Relaxed surfaces of Zr6NC2 (P-3m1)

Miller indices refer to the conventional cell with roughly a = 6.6 Å, c = 16.2 Å. A slab's termination, or an adsorbate's site, needn't be the most stable one. Unless it was free, the lattice is the bulk crystal's, which may come from another functional.

A (11-20) slab (32 C, 16 N and 96 Zr atoms), relaxed in r2SCAN:
144
Lattice="11.4814 0 0 0 16.211 0 0 0 28.2576" pbc="T T F"
C 6.474 2.544 7.646
C 5.026 13.666 7.646
Zr 4.779 1.345 7.694
Zr 2.83 4.044 7.706
Zr 0.962 6.795 7.723
Zr 8.618 12.124 7.729
Zr 6.71 14.875 7.69
N 2.627 7.976 7.786
Zr 10.51 9.44 7.788
N 5.748 0.003 9.141
Zr 7.572 1.439 9.1
Zr 5.761 3.972 9.078
Zr 3.719 6.838 9.139
Zr 5.744 12.248 9.091
Zr 11.385 12.2 9.15
Zr 9.634 14.745 9.144
Zr 3.925 14.777 9.096
Zr 1.863 1.459 9.15
C 3.833 2.693 9.171
Zr 0.098 3.995 9.153
C 1.932 5.44 9.19
N 0.041 8.111 9.218
Zr 1.912 9.331 9.18
Zr 7.754 9.42 9.195
C 9.569 10.801 9.243
C 7.659 13.535 9.175
Zr 9.584 6.884 9.252
C 6.705 2.716 10.746
C 4.791 13.503 10.749
Zr 4.811 1.352 10.759
C 0.945 2.702 10.813
Zr 2.836 4.024 10.761
Zr 0.957 6.765 10.813
N 2.887 8.121 10.779
N 8.608 8.095 10.842
Zr 10.484 9.41 10.796
Zr 8.656 12.204 10.772
C 10.542 13.522 10.812
Zr 6.679 14.869 10.759
Zr 10.565 1.365 10.931
Zr 8.576 4.035 10.9
Zr 6.755 6.813 10.932
Zr 4.749 9.409 10.939
Zr 2.924 12.182 10.895
Zr 0.925 14.853 10.931
Zr 7.65 1.449 12.442
Zr 5.828 4.017 12.439
Zr 5.663 12.195 12.44
Zr 3.842 14.768 12.442
N 0.007 0.003 12.509
Zr 1.796 1.383 12.478
C 9.565 2.699 12.491
Zr 11.468 3.965 12.48
C 7.644 5.415 12.494
Zr 9.472 6.783 12.505
Zr 3.818 6.89 12.461
N 5.737 8.097 12.5
Zr 7.657 9.315 12.48
Zr 2.016 9.412 12.47
C 3.836 10.793 12.483
Zr 0.019 12.255 12.472
C 1.924 13.517 12.488
Zr 9.696 14.839 12.487
Zr 10.569 1.378 14.06
C 0.94 2.697 14.144
C 6.681 2.697 14.113
Zr 8.548 4.017 14.065
Zr 6.734 6.797 14.067
N 2.867 8.103 14.118
N 8.608 8.103 14.139
Zr 4.739 9.41 14.065
Zr 2.942 12.197 14.056
C 4.809 13.516 14.114
C 10.55 13.516 14.144
Zr 0.922 14.835 14.063
Zr 4.828 1.378 14.197
Zr 2.808 4.017 14.193
Zr 0.994 6.797 14.191
Zr 10.479 9.41 14.193
Zr 8.683 12.197 14.202
Zr 6.663 14.835 14.195
N 5.748 0.003 15.749
Zr 1.909 1.449 15.815
Zr 7.537 1.383 15.779
C 3.824 2.699 15.766
Zr 0.087 4.017 15.819
Zr 5.727 3.965 15.778
C 1.903 5.415 15.764
Zr 3.731 6.783 15.752
Zr 9.559 6.89 15.796
N 11.478 8.097 15.758
Zr 1.917 9.315 15.778
Zr 7.757 9.412 15.787
C 9.576 10.793 15.774
Zr 11.403 12.195 15.818
Zr 5.759 12.255 15.785
C 7.665 13.517 15.77
Zr 3.956 14.839 15.77
Zr 9.582 14.768 15.816
Zr 4.824 1.365 17.327
Zr 1.015 6.813 17.325
Zr 10.49 9.409 17.319
Zr 6.666 14.853 17.327
C 6.685 2.702 17.445
Zr 2.835 4.035 17.358
Zr 6.697 6.765 17.445
N 2.868 8.095 17.415
Zr 8.664 12.182 17.362
C 4.801 13.522 17.446
Zr 10.552 1.352 17.498
C 0.965 2.716 17.512
Zr 8.577 4.024 17.497
N 8.628 8.121 17.478
Zr 4.743 9.41 17.461
Zr 2.915 12.204 17.485
C 10.531 13.503 17.509
Zr 0.939 14.869 17.498
Zr 3.843 6.884 19.005
N 5.781 8.111 19.039
C 3.828 10.801 19.014
N 0.007 0.003 19.116
Zr 7.603 1.459 19.107
C 9.574 2.693 19.087
Zr 5.839 3.995 19.104
C 7.672 5.44 19.067
Zr 9.459 6.838 19.119
Zr 7.653 9.331 19.077
Zr 2.014 9.42 19.063
Zr 5.644 12.2 19.108
C 1.918 13.535 19.082
Zr 3.893 14.745 19.113
Zr 1.831 1.439 19.157
Zr 0.021 3.972 19.18
Zr 0.004 12.248 19.167
Zr 9.665 14.777 19.161
Zr 6.703 6.795 20.534
N 8.368 7.976 20.471
Zr 4.77 9.44 20.47
Zr 2.877 12.124 20.528
Zr 10.52 1.345 20.564
C 0.733 2.544 20.612
Zr 8.571 4.044 20.552
C 10.767 13.666 20.611
Zr 0.969 14.875 20.567

A (02-21) slab (32 C, 16 N and 96 Zr atoms), relaxed in r2SCAN with the first 72 atoms held:
144
Lattice="6.6288 0 0 -3.3144 32.9262 0 0 0 29.0939" pbc="T T F"
Zr 1.738 5.474 11.808
Zr 4.891 5.474 11.808
Zr 3.314 10.84 11.782
Zr -1.561 16.447 11.818
Zr 1.561 16.447 11.818
Zr 0 21.877 11.771
Zr -1.739 27.397 11.814
Zr 1.739 27.397 11.814
Zr 3.314 32.829 11.776
C 3.314 7.019 12.459
N 0 17.964 12.464
C 3.314 28.91 12.47
Zr 1.739 8.532 13.115
Zr 4.89 8.532 13.115
Zr -1.561 19.482 13.111
Zr 1.561 19.482 13.111
Zr 3.314 25.089 13.146
Zr -1.738 30.455 13.12
Zr 1.738 30.455 13.12
Zr 3.314 3.1 13.153
Zr 0 14.052 13.157
Zr 0 3.048 13.275
Zr 3.314 14.016 13.258
Zr 0 25.02 13.254
C 1.653 4.501 13.879
C 4.976 4.501 13.879
N 3.314 9.983 13.877
C 1.653 15.466 13.876
C 4.976 15.466 13.876
C 0 20.963 13.872
N -1.657 26.446 13.877
N 1.657 26.446 13.877
C 3.314 31.93 13.883
Zr 3.314 5.95 14.497
Zr 0 16.919 14.48
Zr 3.314 27.873 14.501
Zr 1.561 0.485 14.644
Zr 5.068 0.485 14.644
Zr 0 5.915 14.598
Zr 1.739 11.434 14.64
Zr 4.89 11.434 14.64
Zr 3.314 16.866 14.602
Zr -1.576 22.438 14.635
Zr 1.576 22.438 14.635
Zr 0 27.803 14.609
N 0 2.002 15.291
C 3.314 12.948 15.296
C 0 23.982 15.285
Zr 1.561 3.519 15.937
Zr 5.068 3.519 15.937
Zr 1.738 14.492 15.947
Zr 4.891 14.492 15.947
Zr -1.575 25.495 15.941
Zr 1.575 25.495 15.941
Zr 3.314 9.127 15.972
Zr 0 20.064 15.979
Zr 3.314 31.015 15.983
Zr 0 9.057 16.081
Zr 3.314 20.011 16.101
Zr 0 30.98 16.085
C 0 5 16.698
N 1.657 10.484 16.704
N 4.972 10.484 16.704
C 3.314 15.967 16.709
C -1.661 21.464 16.705
C 1.661 21.464 16.705
N 0 26.947 16.704
C -1.661 32.429 16.702
C 1.661 32.429 16.702
Zr 0 0.956 17.306
Zr 3.314 11.91 17.327
Zr 0 22.914 17.323
Zr 3.314 2.136 7.73
Zr 0 2.194 7.69
C 1.656 3.607 8.2
C 4.973 3.607 8.2
C 0 31.143 8.452
Zr 0 4.935 8.975
Zr 3.314 4.939 8.987
Zr -1.552 32.463 8.98
Zr 1.552 32.463 8.98
Zr 1.544 10.497 9.183
Zr 5.085 10.497 9.183
C 0 12.052 9.616
N 3.314 1.012 9.656
Zr 1.713 2.537 10.311
Zr 4.916 2.537 10.311
Zr 0 30.057 10.278
Zr 3.314 8.035 10.449
Zr 0 8.108 10.39
Zr 3.314 30.012 10.432
Zr 1.538 13.44 10.458
Zr 5.091 13.44 10.458
Zr 0 19.063 10.524
Zr 3.314 19.155 10.474
C 0 15.004 11.01
C -1.662 20.538 10.993
C 1.662 20.538 10.993
C -1.651 31.442 11.029
C 1.651 31.442 11.029
C 3.314 4.001 11.057
N 1.653 9.457 11.088
N 4.976 9.457 11.088
N 3.314 26.149 11.356
Zr 3.314 -0.003 11.721
Zr 0 10.962 11.782
Zr 3.314 21.833 11.85
Zr 1.546 6.511 17.303
Zr 5.083 6.511 17.303
Zr 3.314 22.918 17.403
Zr -1.576 28.411 17.434
Zr 1.576 28.411 17.434
Zr 3.314 0.861 17.463
Zr 0 11.846 17.51
Zr -1.719 17.47 17.456
Zr 1.719 17.47 17.456
C 0 7.926 18.131
N 3.314 19.003 18.134
C 0 29.921 18.101
Zr 1.535 9.474 18.677
Zr 5.094 9.474 18.677
Zr 0 15.127 18.727
Zr 3.314 15.082 18.775
Zr -1.752 20.527 18.781
Zr 1.752 20.527 18.781
Zr 0 26.041 18.778
Zr 3.314 25.954 18.768
Zr -1.566 31.432 18.767
Zr 1.566 31.432 18.767
N 0 10.704 19.252
N -1.661 27.445 19.429
N 1.661 27.445 19.429
C -1.652 16.419 19.578
C 1.652 16.419 19.578
C 3.314 21.956 19.568
Zr 3.314 17.887 20.042
Zr 0 17.801 20.105
Zr -1.771 23.498 20.124
Zr 1.771 23.498 20.124
Zr 3.314 28.78 20.13
Zr 0 28.855 20.108
C 3.314 24.898 20.935
Zr -1.758 26.444 21.365
Zr 1.758 26.444 21.365

A (21-32) slab (40 C, 20 N and 120 Zr atoms), relaxed in r2SCAN with the first 92 atoms held:
180
Lattice="17.5139 0 0 5.0179 16.805 0 0 0 28.9703" pbc="T T F"
Zr 7.448 0.456 11.744
Zr 4.385 9.835 11.946
Zr 1.814 1.324 12.049
Zr 13.191 9.885 12.028
N 10.011 14.007 12.038
N 18.768 14.007 12.038
Zr 10.62 1.373 12.131
Zr 7.557 10.753 12.333
Zr 5.129 2.391 12.424
C 19.394 6.631 12.385
Zr 16.168 10.861 12.361
C 21.899 15.028 12.39
Zr 13.726 2.514 12.461
Zr 10.615 11.898 12.637
Zr 8.044 3.385 12.74
Zr 19.456 11.954 12.725
C 7.539 16.052 12.745
C 16.263 16.059 12.732
Zr 16.874 3.422 12.846
Zr 13.787 12.815 13.025
N 5.621 0.283 13.086
Zr 11.327 4.462 13.107
Zr 2.472 4.555 13.148
N 8.13 8.685 13.086
Zr 4.933 12.908 13.066
Zr 16.899 13.949 13.327
C 8.721 1.318 13.428
C 17.51 1.312 13.44
Zr 14.317 5.417 13.448
Zr 8.216 13.986 13.433
Zr 5.645 5.473 13.536
Zr 20.047 14.856 13.712
Zr 11.13 14.98 13.748
C 11.874 2.343 13.783
Zr 17.606 6.509 13.812
Zr 8.702 6.618 13.84
C 14.38 10.74 13.788
Zr 5.639 15.998 14.042
N 6.248 3.364 14.134
N 15.005 3.364 14.134
Zr 3.069 7.486 14.145
Zr 14.445 16.047 14.124
Zr 11.875 7.535 14.227
Zr 3.794 0.11 14.429
Zr 12.404 0.218 14.457
C 18.136 4.385 14.486
Zr 6.384 8.553 14.52
C 20.648 12.793 14.481
Zr 14.981 8.676 14.557
Zr 6.851 1.255 14.733
Zr 15.693 1.311 14.821
C 3.775 5.41 14.841
C 12.5 5.416 14.828
Zr 9.298 9.547 14.836
Zr 18.129 9.584 14.942
Zr 10.024 2.173 15.121
Zr 1.169 2.266 15.162
N 6.875 6.445 15.182
Zr 12.581 10.625 15.203
Zr 3.727 10.718 15.244
N 9.384 14.848 15.182
Zr 13.136 3.306 15.423
Zr 4.452 3.343 15.529
C 9.975 7.48 15.524
C 18.765 7.474 15.536
Zr 15.572 11.579 15.544
Zr 6.899 11.635 15.632
Zr 16.283 4.214 15.808
Zr 7.367 4.337 15.844
C 10.616 0.097 15.884
C 13.128 8.505 15.879
Zr 18.86 12.672 15.908
Zr 9.957 12.78 15.936
Zr 1.876 5.355 16.138
Zr 10.682 5.404 16.22
N 7.502 9.526 16.23
N 16.259 9.526 16.23
Zr 4.323 13.648 16.241
Zr 13.129 13.697 16.323
Zr 5.048 6.272 16.525
C 16.885 2.151 16.577
Zr 13.659 6.381 16.553
C 19.391 10.548 16.582
Zr 7.638 14.715 16.616
Zr 16.235 14.839 16.653
Zr 8.106 7.417 16.829
Zr 16.947 7.474 16.917
C 5.03 11.572 16.937
C 13.754 11.579 16.924
Zr 10.553 15.709 16.932
Zr 19.383 15.746 17.038
Zr 11.278 8.335 17.217
C 15.57 8.807 7.817
Zr 16.139 6.928 8.445
Zr 19.319 7.96 8.755
Zr 13.82 8.85 9.023
Zr 4.976 9.01 9.091
Zr 16.773 9.84 9.249
C 2.378 6.06 9.341
Zr 8.121 10.08 9.481
Zr 20.167 10.975 9.599
C 14.327 6.735 9.662
Zr 11.249 11.122 9.771
C 16.936 15.117 9.862
N 17.488 7.81 9.969
Zr 5.601 11.937 9.954
Zr 14.388 12.005 10.029
C 3.098 8.847 10.324
Zr 17.518 13.145 10.347
Zr 14.846 4.681 10.41
Zr 8.835 13.011 10.421
Zr 18.229 5.749 10.639
C 15.005 9.876 10.64
C 6.263 9.873 10.681
Zr 11.796 14.026 10.678
Zr 20.659 14.057 10.752
Zr 3.667 6.706 10.93
N 9.4 10.921 11.013
Zr 15.125 15.119 10.954
Zr 12.577 6.654 11.064
Zr 6.24 15.223 11.062
Zr 6.982 7.83 11.342
C 3.767 11.961 11.341
Zr 18.112 16.065 11.333
Zr 15.632 7.718 11.384
C 12.523 11.989 11.354
Zr 9.407 16.119 11.461
C 13.049 4.55 11.64
Zr 16.382 0.36 11.714
Zr 18.756 8.74 11.678
Zr 9.94 8.861 11.74
C 15.648 12.997 11.658
Zr 13.78 16.782 17.232
Zr 17.47 0.056 17.308
N 5.605 4.23 17.307
Zr 19.906 8.386 17.321
N 8.131 12.576 17.297
Zr 14.381 9.476 17.518
Zr 3.132 1.035 17.624
Zr 11.77 0.978 17.62
C 11.241 13.636 17.613
Zr 5.761 9.502 17.662
C 20.008 13.622 17.686
Zr 6.221 2.036 17.908
Zr 17.516 10.391 17.902
Zr 15.122 2.078 18.019
Zr 8.656 10.48 17.971
C 14.378 14.659 17.955
Zr 20.639 11.526 18.22
Zr 9.304 2.973 18.277
Zr 18.048 3.001 18.349
Zr 11.936 11.575 18.317
N 8.747 15.676 18.334
C 18.096 8.433 18.404
N 17.491 15.731 18.351
Zr 6.332 12.396 18.619
Zr 14.88 12.547 18.64
Zr 3.896 4.109 18.717
C 20.624 16.724 18.675
Zr 6.834 4.996 18.948
Zr 9.398 13.552 18.886
C 1.283 0.913 18.993
C 10.003 0.973 19.013
N 6.914 10.47 19.063
Zr 18.171 13.682 19.052
N 4.371 1.974 19.34
Zr 12.531 14.475 19.301
Zr 21.146 14.628 19.418
Zr 15.543 15.656 19.56
C 7.536 2.981 19.65
Zr 6.962 15.677 19.69
Zr 18.769 16.603 19.906
Zr 9.882 16.646 19.987
Zr 8.106 0.847 20.158
Zr 16.925 0.82 20.224
N 5.221 4.728 20.193
C 19.315 14.697 20.539
Zr 2.573 1.757 20.58
Zr 5.712 2.861 20.832
N 8.131 16.661 21.086

A (21-31) slab (40 C, 20 N and 120 Zr atoms), relaxed in r2SCAN with the first 81 atoms held:
180
Lattice="17.5139 0 0 -6.2723 16.3782 0 0 0 27.8999" pbc="T T F"
C 9.975 1.137 11.794
C 1.251 1.151 11.794
C 11.871 3.88 11.796
N 4.994 6.607 11.798
N 13.751 6.607 11.798
C -1.884 9.335 11.799
C 0.012 12.078 11.802
C 8.736 12.063 11.801
N 1.857 14.797 11.798
Zr 13.659 2.548 12.321
Zr -1.894 5.428 12.318
Zr -0.085 8.016 12.325
Zr 1.881 10.881 12.325
Zr 3.603 13.453 12.316
Zr 5.603 16.329 12.321
Zr 5.048 2.571 12.431
Zr 6.789 5.349 12.399
Zr 8.769 8.021 12.426
Zr 10.554 10.827 12.414
Zr -4.994 13.475 12.443
Zr -3.204 16.278 12.402
N 6.875 1.292 12.873
C 10.619 6.747 12.869
C -3.141 12.215 12.877
Zr 8.702 0.012 13.315
Zr 10.682 2.684 13.344
Zr 12.472 5.486 13.303
Zr -3.076 8.134 13.331
Zr -1.291 10.941 13.319
Zr 0.689 13.612 13.347
Zr 0.092 0.035 13.424
Zr 1.876 2.632 13.424
Zr 3.875 5.508 13.429
Zr 5.597 8.081 13.421
Zr 7.563 10.945 13.421
Zr 9.372 13.533 13.427
N 5.621 4.165 13.948
C -1.258 6.898 13.944
C 7.466 6.884 13.944
C 9.362 9.627 13.947
N 2.485 12.354 13.948
N 11.242 12.354 13.948
C -4.393 15.081 13.95
C 3.775 1.446 13.952
C 12.5 1.432 13.952
Zr 5.645 0.249 14.475
Zr 7.367 2.821 14.467
Zr 9.366 5.697 14.472
Zr 11.15 8.294 14.472
Zr 4.281 11.096 14.549
Zr 13.111 11.174 14.469
Zr -2.594 13.762 14.475
Zr 14.317 0.195 14.565
Zr 16.283 2.844 14.594
Zr 0.56 5.646 14.552
Zr 2.539 8.317 14.582
Zr 6.26 13.767 14.577
C 0.622 1.583 15.028
N 4.366 7.038 15.023
C 8.11 12.493 15.019
Zr 2.472 0.309 15.47
Zr 4.452 2.98 15.498
Zr 6.193 5.759 15.465
Zr 8.173 8.43 15.495
Zr 9.963 11.232 15.453
Zr 11.929 13.881 15.482
Zr 11.327 0.313 15.572
Zr 13.136 2.902 15.578
Zr 15.097 5.782 15.575
Zr -0.633 8.379 15.575
Zr 1.366 11.255 15.58
Zr 3.088 13.827 15.571
N 6.248 1.722 16.099
N 15.005 1.722 16.099
C -0.629 4.449 16.1
C 1.266 7.192 16.103
C 9.991 7.178 16.102
N 3.112 9.911 16.099
C -3.767 12.644 16.095
C 4.958 12.63 16.095
C 6.853 15.373 16.097
C 13.95 0.435 7.75
Zr -0.038 2.026 8.262
Zr 1.845 4.789 8.278
Zr 3.67 7.562 8.325
Zr 5.567 10.194 8.346
Zr 7.397 12.95 8.269
Zr 9.339 15.677 8.254
C 1.631 0.881 8.699
Zr 14.396 2.012 9.121
Zr -1.109 4.942 9.122
Zr 6.341 15.81 9.098
Zr 0.662 7.51 9.152
Zr 4.358 12.936 9.182
Zr 2.592 10.339 9.256
N 16.273 0.845 9.686
C 0.625 3.567 9.717
C 8.123 14.524 9.701
C 2.506 6.309 9.75
N 4.354 9.06 9.781
C 6.213 11.794 9.75
C 11.379 6.26 9.903
Zr 2.446 2.237 10.146
Zr 4.39 5.151 10.194
Zr 6.121 7.758 10.236
Zr 8.105 10.593 10.154
Zr 9.885 13.119 10.164
Zr -5.595 16.046 10.17
Zr 11.276 2.258 10.278
Zr 13.086 5.083 10.263
Zr -2.466 7.737 10.296
Zr -0.696 10.55 10.263
Zr 1.289 13.199 10.3
Zr 3.018 15.974 10.29
C 13.123 0.999 10.701
C -0.633 6.473 10.738
N 3.111 11.917 10.765
Zr 1.223 5.182 11.243
Zr 10.062 5.243 11.203
Zr 11.857 7.815 11.236
Zr 8.08 2.307 11.273
Zr -0.612 2.407 11.261
Zr 3.174 7.861 11.271
Zr -3.651 10.708 11.253
Zr 4.946 10.651 11.255
Zr -1.894 13.244 11.26
Zr 6.916 13.335 11.253
Zr 0.079 16.112 11.336
Zr 8.74 16.101 11.254
Zr 8.099 0.423 16.626
Zr 11.854 5.918 16.633
Zr 13.741 8.61 16.636
Zr 8.623 14.003 16.642
Zr -0.016 14.089 16.629
Zr 16.895 0.508 16.654
Zr 1.175 3.078 16.691
Zr 10.015 3.145 16.654
Zr 3.177 6.025 16.658
Zr 4.9 8.564 16.653
Zr -1.946 11.375 16.652
Zr 6.871 11.475 16.652
C 11.877 1.856 17.152
C -1.878 7.332 17.196
N 1.854 12.778 17.176
Zr 13.709 0.599 17.605
Zr 15.669 3.238 17.635
Zr -0.045 6.062 17.605
Zr 1.994 8.723 17.639
Zr 3.716 11.513 17.578
Zr 5.65 14.173 17.634
Zr 5.111 0.637 17.704
Zr 6.835 3.191 17.715
Zr 10.568 8.66 17.723
Zr 12.576 11.578 17.721
Zr -3.167 14.101 17.742
Zr 8.804 6.096 17.753
N 3.662 7.557 17.942
C -0.139 2.06 17.993
C 8.702 2.004 18.175
C 10.616 4.758 18.183
N 12.478 7.484 18.207
C -3.166 10.188 18.198
C -1.229 12.931 18.197
N 0.598 15.653 18.207
Zr 10.601 0.835 18.747
Zr 0.614 11.748 18.743
Zr 2.355 14.304 18.725
Zr 12.372 3.388 18.758
Zr 14.352 6.319 18.764
Zr -1.391 8.897 18.806
N 5.865 1.979 19.082
C 9.618 7.454 19.199
Zr 7.47 0.858 19.629
Zr 9.427 3.542 19.633
Zr 11.282 6.298 19.632
Zr 13.129 9.034 19.635
Zr -2.497 11.77 19.638
Zr -0.546 14.449 19.667
N 1.096 13.299 20.025
C -2.728 7.887 20.146
